Relaxed point defects in Mn2CoGe5 (P-4n2)

Each is one defect in a periodic cell, named by the atoms that it adds and removes. Nearby atoms may have rearranged, and its site needn't be the most stable one. Unless it was free, the lattice is the bulk crystal's, which may come from another functional.

One Mn vacancy (Co8Ge40Mn15, net moment 2.7 μB), relaxed in r2SCAN:
63
Lattice="-5.7688 -5.8055 0 -11.5401 0.0025 0 -23.0801 0.0051 -13.8264" pbc="T T T"
Mn -28.85 0.006 -13.797
Mn -23.08 0.005 -13.765
Ge -27.268 -3.834 -13.303
Ge -24.661 -1.962 -13.303
Ge -33.265 -3.829 -13.155
Ge -30.204 -1.964 -13.155
Co -31.747 -5.718 -12.547
Co -31.723 -0.075 -12.547
Ge -35.615 -4.571 -11.856
Ge -27.854 -1.221 -11.856
Ge -29.77 -4.594 -11.809
Ge -22.159 -1.201 -11.809
Mn -31.735 -2.896 -11.373
Mn -25.965 -2.898 -11.377
Ge -26.992 -4.866 -10.451
Ge -24.937 -0.929 -10.451
Ge -32.742 -4.881 -10.411
Ge -19.187 -0.914 -10.411
Mn -28.868 -2.855 -10.294
Mn -23.061 -2.94 -10.294
Mn -23.08 0.005 -9.189
Mn -17.31 0.004 -9.174
Ge -19.174 -3.854 -9.007
Ge -24.962 -3.843 -9.018
Ge -26.967 -1.952 -9.018
Ge -21.215 -1.944 -9.007
Co -20.209 -5.8 -8.116
Co -20.18 0.003 -8.116
Ge -27.917 -4.196 -7.594
Ge -22.147 -4.167 -7.608
Ge -24.012 -1.599 -7.594
Ge -18.242 -1.631 -7.608
Mn -20.194 -2.899 -6.874
Mn -14.424 -2.9 -6.877
Ge -18.846 -4.873 -6.23
Ge -24.562 -4.846 -6.229
Ge -15.827 -0.952 -6.229
Ge -21.543 -0.924 -6.23
Co -23.047 -2.871 -5.745
Co -17.342 -2.927 -5.745
Ge -21.165 -4.023 -4.813
Ge -15.392 -4.008 -4.829
Ge -19.224 -1.775 -4.813
Ge -13.457 -1.793 -4.829
Mn -17.31 0.004 -4.456
Mn -11.54 0.003 -4.532
Ge -18.292 -3.853 -3.466
Ge -10.557 -1.947 -3.466
Mn -14.422 -5.784 -3.389
Ge -12.713 -3.803 -3.366
Ge -16.136 -1.998 -3.366
Mn -14.427 -0.016 -3.389
Mn -8.654 -2.901 -2.359
Ge -16.278 -4.885 -2.066
Ge -10.51 -4.803 -2.112
Ge -6.798 -1 -2.112
Ge -12.571 -0.915 -2.066
Co -11.644 -2.931 -1.193
Co -5.665 -2.872 -1.193
Ge -13.533 -4.55 -0.858
Ge -3.776 -1.253 -0.858
Ge -7.696 -4.415 -0.674
Ge -9.613 -1.388 -0.674

One Co vacancy (Co7Ge40Mn16, net moment 5.4 μB), relaxed in r2SCAN:
63
Lattice="-5.7688 -5.8055 0 -11.5401 0.0025 0 -23.0801 0.0051 -13.8264" pbc="T T T"
Mn -28.841 -5.731 -13.773
Mn -28.858 -0.063 -13.773
Ge -27.224 -3.835 -13.334
Ge -30.475 -1.959 -13.334
Ge -33.271 -3.841 -13.125
Ge -24.428 -1.953 -13.125
Co -31.735 0.007 -12.55
Co -25.965 0.006 -12.53
Ge -29.812 -4.41 -11.959
Ge -27.887 -1.384 -11.959
Ge -35.556 -4.662 -11.778
Ge -22.143 -1.132 -11.778
Mn -31.794 -2.903 -11.337
Mn -25.905 -2.891 -11.337
Ge -32.774 -4.93 -10.422
Ge -27.011 -4.842 -10.443
Ge -19.148 -0.954 -10.443
Ge -24.925 -0.864 -10.422
Mn -23.079 -2.898 -10.312
Mn -28.85 -2.897 -10.245
Mn -23.151 -5.734 -9.148
Mn -23.008 -0.063 -9.148
Ge -19.191 -3.882 -9.024
Ge -24.971 -3.82 -9.013
Ge -21.188 -1.976 -9.013
Ge -26.968 -1.915 -9.024
Co -20.195 0.004 -8.153
Co -14.425 0.003 -8.073
Ge -22.134 -4.185 -7.575
Ge -27.934 -4.136 -7.634
Ge -18.225 -1.66 -7.634
Ge -24.025 -1.612 -7.575
Mn -20.194 -2.887 -6.872
Mn -14.425 -2.912 -6.872
Ge -24.548 -4.856 -6.299
Ge -21.611 -0.941 -6.299
Ge -18.823 -4.85 -6.224
Ge -15.796 -0.949 -6.224
Co -23.079 -2.898 -5.681
Co -17.309 -2.9 -5.701
Ge -15.374 -4.095 -4.854
Ge -19.245 -1.704 -4.854
Ge -21.123 -3.992 -4.812
Ge -13.496 -1.808 -4.812
Mn -23.067 -5.771 -4.548
Mn -11.552 -0.028 -4.548
Ge -18.332 -3.891 -3.503
Ge -16.286 -1.908 -3.503
Ge -12.541 -3.874 -3.435
Ge -10.538 -1.928 -3.435
Mn -14.425 0.003 -3.416
Mn -8.655 0.002 -3.268
Mn -14.464 -2.916 -2.304
Mn -8.615 -2.886 -2.304
Ge -16.33 -4.655 -2.057
Ge -6.749 -1.146 -2.057
Ge -10.461 -4.822 -2.04
Ge -12.618 -0.979 -2.04
Co -11.539 -2.901 -1.143
Ge -13.455 -4.606 -0.813
Ge -9.623 -1.195 -0.813
Ge -7.757 -4.53 -0.688
Ge -3.782 -1.275 -0.688

One Ge vacancy (Co8Ge39Mn16, net moment 2.9 μB), relaxed in r2SCAN:
63
Lattice="-5.7688 -5.8055 0 -11.5401 0.0025 0 -23.0801 0.0051 -13.8264" pbc="T T T"
Mn -34.593 -5.777 -13.822
Mn -28.838 -5.764 -13.824
Ge -27.5 -3.867 -13.055
Ge -33.238 -3.799 -13.12
Ge -30.137 -1.94 -13.056
Ge -24.285 -1.941 -13.048
Co -31.704 -0.008 -12.733
Co -31.667 -5.775 -12.568
Ge -35.627 -4.63 -11.811
Ge -27.848 -1.086 -11.793
Ge -22.07 -0.926 -11.661
Ge -29.674 -4.692 -11.648
Mn -31.736 -2.856 -11.379
Mn -25.933 -2.903 -11.408
Ge -32.746 -4.806 -10.4
Mn -23.116 -2.85 -10.363
Mn -29.05 -2.652 -10.363
Ge -25.033 -0.911 -10.378
Ge -19.461 -0.697 -10.394
Mn -23.016 -0.085 -9.314
Mn -17.317 -0.056 -9.268
Ge -25.092 -3.909 -9.13
Ge -27.033 -2.075 -9.057
Ge -19.16 -3.852 -8.995
Ge -21.236 -1.954 -8.985
Co -14.436 -0.044 -8.189
Co -20.187 -0.021 -8.034
Ge -27.899 -4.254 -7.67
Ge -24.01 -1.704 -7.679
Ge -22.178 -4.268 -7.595
Ge -18.254 -1.615 -7.623
Mn -20.209 -2.926 -6.897
Mn -14.442 -2.929 -6.907
Ge -18.847 -4.89 -6.266
Ge -15.788 -0.974 -6.272
Ge -24.627 -4.877 -6.228
Ge -21.537 -0.968 -6.206
Co -17.313 -2.932 -5.765
Co -23.079 -2.925 -5.745
Ge -13.462 -1.81 -4.867
Ge -21.144 -4.004 -4.83
Ge -15.393 -4.016 -4.848
Ge -19.222 -1.83 -4.83
Mn -17.299 -0.006 -4.584
Mn -11.543 -0.01 -4.589
Ge -12.504 -3.902 -3.46
Ge -16.328 -1.909 -3.456
Mn -14.416 -0.017 -3.473
Mn -8.649 -0.012 -3.464
Ge -18.285 -3.928 -3.442
Ge -10.577 -1.906 -3.435
Mn -14.421 -2.901 -2.38
Mn -8.652 -2.91 -2.39
Ge -10.405 -4.829 -2.051
Ge -16.185 -4.808 -2.048
Ge -12.668 -0.98 -2.017
Ge -6.872 -1.003 -2.044
Co -11.514 -2.898 -1.173
Co -5.745 -2.902 -1.129
Ge -13.471 -4.445 -0.73
Ge -9.572 -1.35 -0.699
Ge -3.781 -1.366 -0.656
Ge -7.703 -4.384 -0.628
